Relaxed surfaces of Mg3Rh4Al (I41/amd)

Miller indices refer to the conventional cell with roughly a = 6.1 Å, c = 12.2 Å. A slab's termination, or an adsorbate's site, needn't be the most stable one. Unless it was free, the lattice is the bulk crystal's, which may come from another functional.

A (110) slab (6 Al, 18 Mg and 24 Rh atoms), relaxed in r2SCAN:
48
Lattice="7.4829 0 0 -2.4845 7.0584 0 0 0 25.258" pbc="T T F"
Mg 4.408 3.537 7.083
Mg -0.652 7.051 7.083
Mg -0.621 1.765 7.163
Rh -0.491 4.441 7.275
Rh 4.247 6.146 7.275
Rh 4.319 0.826 7.364
Rh 1.922 2.703 7.364
Al 1.878 5.294 7.372
Rh 0.663 0.915 9.385
Al 3.12 1.765 9.401
Rh 5.578 2.614 9.385
Mg 0.588 3.553 9.436
Rh 3.125 4.353 9.362
Mg -1.863 5.294 9.377
Rh 0.632 6.234 9.362
Mg 3.168 7.035 9.436
Rh 4.395 0.928 11.512
Al -0.621 1.765 11.509
Rh 1.846 2.602 11.512
Mg 4.34 3.55 11.545
Mg 1.878 5.294 11.543
Mg -0.584 7.037 11.545
Rh -0.656 4.379 11.612
Rh 4.412 6.209 11.612
Rh 0.586 0.849 13.646
Rh 5.655 2.68 13.646
Mg 5.582 0.021 13.713
Mg 3.12 1.765 13.715
Mg 0.658 3.508 13.713
Rh 3.153 4.457 13.746
Al -1.863 5.294 13.749
Rh 0.604 6.131 13.746
Mg 1.83 0.024 15.822
Mg 4.41 3.506 15.822
Rh 4.367 0.824 15.896
Mg -0.621 1.765 15.881
Rh 1.874 2.705 15.896
Rh -0.579 4.444 15.873
Al 1.878 5.294 15.857
Rh 4.336 6.143 15.873
Al 3.12 1.765 17.886
Rh 3.076 4.355 17.894
Rh 0.68 6.233 17.894
Rh 0.751 0.912 17.983
Rh 5.49 2.617 17.983
Mg -1.863 5.294 18.095
Mg 5.65 0.007 18.175
Mg 0.591 3.522 18.175

A (102) slab (10 Al, 30 Mg and 40 Rh atoms), relaxed in r2SCAN:
80
Lattice="6.1158 0 0 0 17.2853 0 0 0 23.0893" pbc="T T F"
Mg 1.529 11.746 7.03
Mg 1.529 3.322 7.131
Mg 1.529 7.493 7.067
Mg 4.587 11.902 7.107
Mg 4.587 16.176 7.11
Mg 1.529 16.381 7.099
Rh 3.157 1.239 7.266
Rh 6.017 1.239 7.266
Rh 3.176 5.421 7.332
Rh 5.998 5.421 7.332
Rh 0.163 14.051 7.325
Rh 2.895 14.051 7.325
Al 4.587 3.314 7.426
Al 4.587 7.548 7.426
Rh 3.088 9.607 7.355
Rh 6.085 9.607 7.355
Rh 0.068 11.867 9.298
Rh 2.99 11.867 9.298
Mg 4.587 14.005 9.317
Mg 1.529 1.093 9.362
Mg 4.587 1.055 9.401
Mg 1.529 5.394 9.421
Rh 0.046 7.593 9.401
Rh 3.012 7.593 9.401
Al 1.529 9.718 9.381
Al 1.529 14.044 9.4
Rh 3.062 16.171 9.354
Rh 6.112 16.171 9.354
Rh 3.093 3.25 9.46
Rh 6.081 3.25 9.46
Mg 4.587 5.438 9.516
Mg 4.587 9.739 9.464
Rh 0.005 14.097 11.444
Rh 3.053 14.097 11.444
Rh 3.112 1.076 11.545
Rh 6.062 1.076 11.545
Rh 0.082 9.718 11.545
Rh 2.976 9.718 11.545
Mg 1.529 11.917 11.493
Mg 4.587 11.88 11.49
Mg 1.529 16.241 11.495
Al 4.587 16.205 11.487
Mg 1.529 3.195 11.594
Al 4.587 3.232 11.603
Rh 0.005 5.34 11.646
Rh 3.053 5.34 11.646
Mg 1.529 7.519 11.596
Mg 4.587 7.556 11.599
Mg 4.587 9.697 13.626
Mg 4.587 13.998 13.574
Rh 3.093 16.186 13.629
Rh 6.081 16.186 13.629
Mg 1.529 1.058 13.727
Mg 4.587 1.096 13.688
Rh 3.062 3.266 13.735
Rh 6.112 3.266 13.735
Al 1.529 5.392 13.689
Al 1.529 9.718 13.708
Rh 0.046 11.843 13.688
Rh 3.012 11.843 13.688
Mg 1.529 14.043 13.669
Mg 4.587 5.431 13.772
Rh 0.068 7.57 13.792
Rh 2.99 7.57 13.792
Rh 3.088 9.829 15.734
Rh 6.085 9.829 15.734
Al 4.587 11.889 15.663
Al 4.587 16.122 15.663
Rh 3.157 0.912 15.823
Rh 6.017 0.912 15.823
Rh 0.163 5.386 15.765
Rh 2.895 5.386 15.765
Rh 3.176 14.015 15.757
Rh 5.998 14.015 15.757
Mg 1.529 3.056 15.991
Mg 4.587 3.261 15.979
Mg 4.587 7.534 15.982
Mg 1.529 11.943 16.022
Mg 1.529 16.115 15.958
Mg 1.529 7.69 16.059

A (101) slab (8 Al, 24 Mg and 32 Rh atoms), relaxed in r2SCAN:
64
Lattice="6.1158 0 0 0 13.6592 0 0 0 25.277" pbc="T T F"
Rh 3.243 3.542 7.454
Rh 5.93 3.542 7.454
Mg 4.587 1.254 7.746
Mg 1.529 1.442 7.774
Mg 1.529 8.029 7.832
Mg 4.587 7.98 7.879
Rh 0.018 6.018 8.611
Rh 3.04 6.018 8.611
Rh 0.051 12.972 8.691
Rh 3.007 12.972 8.691
Mg 4.587 10.905 9.084
Mg 1.529 4.014 9.314
Al 4.587 4.085 9.414
Al 1.529 10.962 9.356
Rh 0.062 8.904 9.791
Rh 2.996 8.904 9.791
Rh 3.131 2.006 9.882
Rh 6.043 2.006 9.882
Al 1.529 6.828 10.537
Mg 4.587 6.867 10.581
Al 4.587 13.64 10.61
Mg 1.529 0.037 10.683
Rh 3.085 11.625 11.234
Rh 6.089 11.625 11.234
Rh 0.007 4.812 11.278
Rh 3.051 4.812 11.278
Mg 1.529 2.699 11.944
Mg 4.587 9.549 11.916
Mg 1.529 9.59 11.934
Mg 4.587 2.739 11.957
Rh 0.076 7.505 12.611
Rh 2.982 7.505 12.611
Rh 3.134 0.678 12.666
Rh 6.039 0.678 12.666
Mg 1.529 5.444 13.32
Mg 4.587 5.484 13.333
Mg 4.587 12.251 13.343
Mg 1.529 12.293 13.361
Rh 3.065 3.371 13.999
Rh 6.109 3.371 13.999
Rh 0.027 10.217 14.043
Rh 3.031 10.217 14.043
Mg 4.587 8.146 14.594
Mg 1.529 1.316 14.696
Al 4.587 1.355 14.74
Al 1.529 8.202 14.667
Rh 0.073 6.177 15.395
Rh 2.985 6.177 15.395
Rh 3.12 12.938 15.486
Rh 6.054 12.938 15.486
Al 1.529 4.098 15.863
Al 4.587 10.88 15.921
Mg 4.587 4.169 15.963
Mg 1.529 10.937 16.193
Rh 3.109 8.87 16.586
Rh 6.065 8.87 16.586
Rh 3.076 2.165 16.666
Rh 6.098 2.165 16.666
Mg 1.529 0.203 17.398
Mg 4.587 0.154 17.445
Mg 4.587 6.741 17.503
Mg 1.529 6.929 17.531
Rh 0.185 4.641 17.823
Rh 2.872 4.641 17.823

A (103) slab (8 Al, 24 Mg and 32 Rh atoms), relaxed in r2SCAN with the first 24 atoms held:
64
Lattice="6.1158 0 0 -3.0579 11.0204 0 0 0 27.4304" pbc="T T F"
Mg 4.587 3.346 11.36
Al 1.529 3.376 11.406
Rh 0 5.432 11.872
Rh 3.058 5.432 11.872
Mg -1.529 7.583 12.207
Mg 1.529 7.614 12.253
Rh -0.075 9.733 12.677
Rh 3.133 9.733 12.677
Mg 4.587 0.831 13.101
Mg 1.529 0.862 13.147
Rh 0 3.013 13.482
Rh 3.058 3.013 13.482
Al 4.587 5.068 13.948
Mg 1.529 5.099 13.994
Rh -0.075 7.187 14.372
Rh 3.133 7.187 14.372
Mg 1.529 9.275 14.749
Al -1.529 9.306 14.795
Rh 0 0.341 15.261
Rh 3.058 0.341 15.261
Mg 1.529 2.523 15.642
Mg 4.587 2.492 15.596
Rh -0.075 4.642 16.066
Rh 3.133 4.642 16.066
Mg 4.587 4.421 7.168
Al 1.529 4.523 7.443
Rh 0.073 6.443 7.679
Rh 2.985 6.443 7.679
Mg -1.529 8.512 7.807
Al 1.529 8.462 8.168
Rh 0.013 10.47 8.558
Rh 3.045 10.47 8.558
Mg 1.529 1.648 8.667
Mg 4.587 1.647 8.795
Rh 0.04 3.763 9.225
Rh 3.018 3.763 9.225
Mg -1.529 5.925 9.723
Mg 1.529 5.97 9.818
Rh -0.041 8.112 10.12
Rh 3.099 8.112 10.12
Al -1.529 10.182 10.578
Mg 1.529 10.195 10.65
Rh 0.085 1.291 10.927
Rh 2.973 1.291 10.927
Mg -1.529 6.803 16.525
Mg 1.529 6.758 16.527
Rh 0.001 8.914 16.911
Rh 3.057 8.914 16.911
Al 1.529 11 17.272
Mg -1.529 11.019 17.359
Rh -0.06 2.08 17.782
Rh 3.118 2.08 17.782
Al 4.587 4.131 18.052
Mg 1.529 4.173 18.115
Rh -0.101 6.2 18.637
Rh 3.159 6.2 18.637
Mg 1.529 8.283 19.088
Mg -1.529 8.467 19.118
Rh 0.143 10.595 19.31
Rh 2.915 10.595 19.31
Mg 1.529 1.721 19.937
Mg 4.587 1.713 19.999
Rh -0.159 3.95 20.071
Rh 3.217 3.95 20.071
